Relaxed structures: R-3m KLaO2(0001) on I4/mmm Ca4P2O(001)

10 cells of KLaO2(0001) on 6 of Ca4P2O(001), with [1-540] along [2-10]; the film is strained by +2.7% and −1.2% in the plane and −0.4% along its normal. The learned potential PET-MAD placed the film on the substrate, for up to three pairs of terminations. DFT then relaxed up to 6 Å on each side of the interface, with the rest of the substrate held and the rest of the film rigid, and the same atoms of each slab alone.

The interface (72 Ca, 30 K, 30 La, 78 O and 36 P atoms), relaxed in r2SCAN+rVV10:
246
Lattice="4.4829 8.9659 0 -8.9659 8.9659 0 0 0 53.76" pbc="T T F"
Ca 0.002 0.005 6.558
Ca -4.48 4.488 6.558
Ca 0.003 4.488 6.558
Ca -4.481 8.971 6.558
Ca 0.003 8.971 6.558
Ca -4.48 13.454 6.558
P -2.247 6.722 7.007
P 2.236 6.722 7.007
P -6.73 11.205 7.007
P -2.247 11.205 7.007
P 2.236 11.205 7.007
P -2.247 15.688 7.007
O -0.001 4.481 9.028
O -4.484 8.964 9.028
O -0.001 8.964 9.028
O 4.482 8.964 9.028
O -4.484 13.447 9.028
O -0.001 13.447 9.028
Ca -0.003 2.241 9.071
Ca -2.244 4.482 9.069
Ca 2.239 4.482 9.069
Ca -4.486 6.724 9.071
Ca -0.003 6.724 9.071
Ca -6.727 8.965 9.069
Ca -2.244 8.965 9.069
Ca 2.239 8.965 9.069
Ca -4.486 11.207 9.071
Ca -0.003 11.207 9.071
Ca -2.244 13.448 9.069
Ca -4.486 15.69 9.071
P -2.241 2.241 11.128
P -6.724 6.724 11.128
P -2.241 6.724 11.128
P 2.242 6.724 11.128
P -6.724 11.207 11.128
P -2.241 11.207 11.128
Ca 0 0 11.687
Ca -4.483 4.483 11.687
Ca 0 4.483 11.687
Ca -4.483 8.966 11.687
Ca 0 8.966 11.687
Ca -4.483 13.449 11.687
Ca -2.241 2.241 13.991
Ca -6.724 6.724 13.991
Ca -2.241 6.724 13.991
Ca 2.242 6.724 13.991
Ca -6.724 11.207 13.991
Ca -2.241 11.207 13.991
P 0 0 14.55
P -4.483 4.483 14.55
P 0 4.483 14.55
P -4.483 8.966 14.55
P 0 8.966 14.55
P -4.483 13.449 14.55
O -2.241 2.241 16.591
Ca 0 2.241 16.591
Ca -2.241 4.483 16.591
Ca 2.241 4.483 16.591
O -6.724 6.724 16.591
Ca -4.483 6.724 16.591
O -2.241 6.724 16.591
Ca 0 6.724 16.591
O 2.242 6.724 16.591
Ca -6.724 8.966 16.591
Ca -2.242 8.966 16.591
Ca 2.241 8.966 16.591
O -6.724 11.207 16.591
Ca -4.483 11.207 16.591
O -2.241 11.207 16.591
Ca 0 11.207 16.591
Ca -2.242 13.449 16.591
Ca -4.483 15.69 16.591
P 0 0 18.632
P -4.483 4.483 18.632
P 0 4.483 18.632
P -4.483 8.966 18.632
P 0 8.966 18.632
P -4.483 13.449 18.632
Ca -2.241 2.241 19.192
Ca -6.724 6.724 19.192
Ca -2.241 6.724 19.192
Ca 2.242 6.724 19.192
Ca -6.724 11.207 19.192
Ca -2.241 11.207 19.192
Ca 0 0 21.495
Ca -4.483 4.483 21.495
Ca 0 4.483 21.495
Ca -4.483 8.966 21.495
Ca 0 8.966 21.495
Ca -4.483 13.449 21.495
P -2.241 2.241 22.054
P -6.724 6.724 22.054
P -2.241 6.724 22.054
P 2.242 6.724 22.054
P -6.724 11.207 22.054
P -2.241 11.207 22.054
Ca 2.242 8.964 24.003
Ca -6.718 13.447 24.035
Ca 0.006 2.23 24.064
Ca -2.247 4.481 24.06
O 0.004 4.479 24.1
Ca -0.012 6.733 24.097
Ca -6.727 8.97 24.138
O 4.473 8.959 24.13
Ca -0.029 11.216 24.135
Ca -4.458 15.679 24.105
Ca -4.491 6.722 24.189
Ca -2.24 8.952 24.245
O 0.017 8.971 24.182
Ca -4.454 11.208 24.175
O -4.495 13.446 24.238
O -4.47 4.484 24.256
O -4.49 8.967 24.291
Ca -2.238 13.449 24.302
P -2.183 2.225 26.117
P 2.222 6.733 26.112
P -2.174 6.656 26.197
P -6.77 6.775 26.2
P -6.783 11.243 26.163
P -2.205 11.165 26.246
Ca 0.016 4.447 26.46
Ca 4.321 8.948 26.556
Ca 0.257 8.993 26.602
Ca -4.616 9 26.733
Ca -4.764 13.514 26.698
Ca -4.217 4.451 26.753
K 0.459 2.22 29.332
K -2.371 12.782 29.343
K -0.653 5.9 29.378
K -1.69 9.318 29.367
K -3.109 16.385 29.36
O 4.21 9.032 30.74
O -1.188 3.697 30.827
O -3.911 14.341 30.808
O -2.138 7.251 30.94
O -3.049 10.783 30.924
O 0.324 9.819 30.972
O -0.51 13.426 30.985
O 1.251 6.258 31.067
O -5.849 8.058 31.071
O -6.773 11.646 31.101
La 3.407 6.875 31.928
La 2.522 10.47 31.893
La -2.859 5.09 31.993
La -4.666 12.258 32.024
La -3.77 8.673 32.082
La 0.745 4.215 32.242
La -7.324 9.578 32.222
La -1.026 11.367 32.225
La -1.929 14.942 32.221
La -0.136 7.805 32.252
O 2.032 8.441 33.197
O 1.118 11.973 33.214
O 0.046 2.076 33.297
O -4.3 6.575 33.299
O -5.202 10.195 33.323
O -2.573 12.864 33.344
O -6.064 13.825 33.264
O -3.512 16.423 33.293
O -0.819 5.687 33.362
O -1.676 9.294 33.388
K -1.35 3.599 35.171
K 1.34 6.288 35.171
K -2.247 7.185 35.171
K -5.833 8.082 35.171
K 4.029 8.978 35.171
K 0.443 9.875 35.171
K -3.143 10.771 35.171
K -6.73 11.668 35.171
K -0.453 13.461 35.171
K -4.04 14.358 35.171
O 0.746 4.193 37.054
O -2.84 5.089 37.054
O 3.436 6.882 37.054
O -0.151 7.779 37.054
O -3.737 8.675 37.054
O -7.323 9.572 37.054
O 2.539 10.469 37.054
O -1.047 11.365 37.054
O -4.633 12.262 37.054
O -1.944 14.952 37.054
La 0.145 2.104 38.24
La -0.752 5.691 38.24
La -4.338 6.587 38.24
La 1.938 8.381 38.24
La -1.648 9.277 38.24
La -5.235 10.174 38.24
La 1.041 11.967 38.24
La -2.545 12.863 38.24
La -6.131 13.76 38.24
La -3.442 16.45 38.24
O -1.353 3.602 39.427
O 1.337 6.292 39.427
O -2.249 7.189 39.427
O -5.836 8.085 39.427
O 4.027 8.982 39.427
O 0.441 9.878 39.427
O -3.146 10.775 39.427
O -6.732 11.671 39.427
O -0.456 13.465 39.427
O -4.042 14.361 39.427
K 0.742 4.196 41.31
K -2.844 5.093 41.31
K 3.432 6.886 41.31
K -0.154 7.783 41.31
K -3.741 8.679 41.31
K -7.327 9.576 41.31
K 2.535 10.472 41.31
K -1.051 11.369 41.31
K -4.638 12.266 41.31
K -1.948 14.955 41.31
O 0.192 2.115 43.136
O -0.705 5.701 43.136
O -1.602 9.288 43.136
O -2.498 12.874 43.136
O -3.395 16.46 43.136
O -4.406 6.563 43.211
O 1.87 8.357 43.211
O -5.302 10.15 43.211
O 0.974 11.943 43.211
O -6.199 13.736 43.211
La -1.37 3.596 44.258
La -2.266 7.182 44.258
La 4.01 8.976 44.258
La -3.163 10.769 44.258
La -4.06 14.355 44.258
La 1.35 6.297 44.498
La -5.823 8.09 44.498
La 0.453 9.883 44.498
La -6.719 11.676 44.498
La -0.443 13.469 44.498
O -2.787 5.126 45.432
O -3.684 8.713 45.432
O 2.592 10.506 45.432
O -4.58 12.299 45.432
O -5.477 15.885 45.432
O 0.609 4.16 45.623
O -0.288 7.747 45.623
O -7.461 9.54 45.623
O -1.185 11.333 45.623
O -2.081 14.919 45.623
K -0.048 2.063 47.177
K -0.945 5.649 47.177
K -1.842 9.236 47.177
K -2.738 12.822 47.177
K -3.635 16.408 47.177

The strained slab of R-3m KLaO2(0001) alone (30 K, 30 La and 60 O atoms), relaxed in r2SCAN+rVV10:
120
Lattice="4.4829 8.9659 0 -8.9659 8.9659 0 0 0 32" pbc="T T F"
K 0.329 2.149 7.099
K -0.567 5.735 7.099
K -1.464 9.321 7.099
K -2.36 12.908 7.099
K -3.257 16.494 7.099
O -1.202 3.648 8.584
O -2.099 7.234 8.584
O 4.177 9.027 8.584
O -2.995 10.821 8.584
O -3.892 14.407 8.584
O 1.258 6.252 8.803
O -5.914 8.045 8.803
O 0.362 9.838 8.803
O -6.811 11.631 8.803
O -0.535 13.424 8.803
La -2.871 5.087 9.734
La 3.405 6.88 9.734
La -3.768 8.673 9.734
La 2.508 10.466 9.734
La -4.665 12.26 9.734
La 0.747 4.201 9.996
La -0.149 7.787 9.996
La -7.322 9.58 9.996
La -1.046 11.374 9.996
La -1.942 14.96 9.996
O -4.273 6.618 11.007
O 2.003 8.411 11.007
O -5.169 10.204 11.007
O 1.107 11.997 11.007
O -6.066 13.79 11.007
O 0.067 2.093 11.095
O -0.83 5.68 11.095
O -1.726 9.266 11.095
O -2.623 12.852 11.095
O -3.519 16.439 11.095
K -1.359 3.6 12.931
K 1.331 6.29 12.931
K -2.256 7.186 12.931
K -5.842 8.083 12.931
K 4.02 8.98 12.931
K 0.434 9.876 12.931
K -3.152 10.773 12.931
K -6.739 11.669 12.931
K -0.463 13.463 12.931
K -4.049 14.359 12.931
O 0.737 4.194 14.815
O -2.849 5.091 14.815
O 3.427 6.884 14.815
O -0.16 7.78 14.815
O -3.746 8.677 14.815
O -7.332 9.574 14.815
O 2.53 10.47 14.815
O -1.056 11.367 14.815
O -4.643 12.263 14.815
O -1.953 14.953 14.815
La 0.136 2.106 16
La -0.761 5.692 16
La -4.347 6.589 16
La 1.929 8.382 16
La -1.657 9.279 16
La -5.244 10.175 16
La 1.032 11.968 16
La -2.554 12.865 16
La -6.14 13.762 16
La -3.451 16.451 16
O -1.362 3.604 17.187
O 1.328 6.293 17.187
O -2.258 7.19 17.187
O -5.845 8.087 17.187
O 4.018 8.983 17.187
O 0.431 9.88 17.187
O -3.155 10.776 17.187
O -6.741 11.673 17.187
O -0.465 13.466 17.187
O -4.051 14.363 17.187
K 0.733 4.198 19.07
K -2.853 5.094 19.07
K 3.423 6.888 19.07
K -0.164 7.784 19.07
K -3.75 8.681 19.07
K -7.336 9.577 19.07
K 2.526 10.474 19.07
K -1.06 11.371 19.07
K -4.647 12.267 19.07
K -1.957 14.957 19.07
O 0.182 2.116 20.897
O -0.714 5.703 20.897
O -1.611 9.289 20.897
O -2.507 12.875 20.897
O -3.404 16.462 20.897
O -4.415 6.565 20.971
O 1.861 8.358 20.971
O -5.311 10.151 20.971
O 0.965 11.944 20.971
O -6.208 13.738 20.971
La -1.379 3.598 22.018
La -2.276 7.184 22.018
La 4.001 8.977 22.018
La -3.172 10.77 22.018
La -4.069 14.357 22.018
La 1.341 6.298 22.258
La -5.832 8.091 22.258
La 0.444 9.884 22.258
La -6.728 11.678 22.258
La -0.452 13.471 22.258
O -2.796 5.128 23.192
O -3.693 8.714 23.192
O 2.583 10.507 23.192
O -4.589 12.3 23.192
O -5.486 15.887 23.192
O 0.599 4.162 23.383
O -0.297 7.748 23.383
O -7.47 9.541 23.383
O -1.194 11.334 23.383
O -2.09 14.921 23.383
K -0.058 2.064 24.937
K -0.954 5.651 24.937
K -1.851 9.237 24.937
K -2.747 12.823 24.937
K -3.644 16.41 24.937
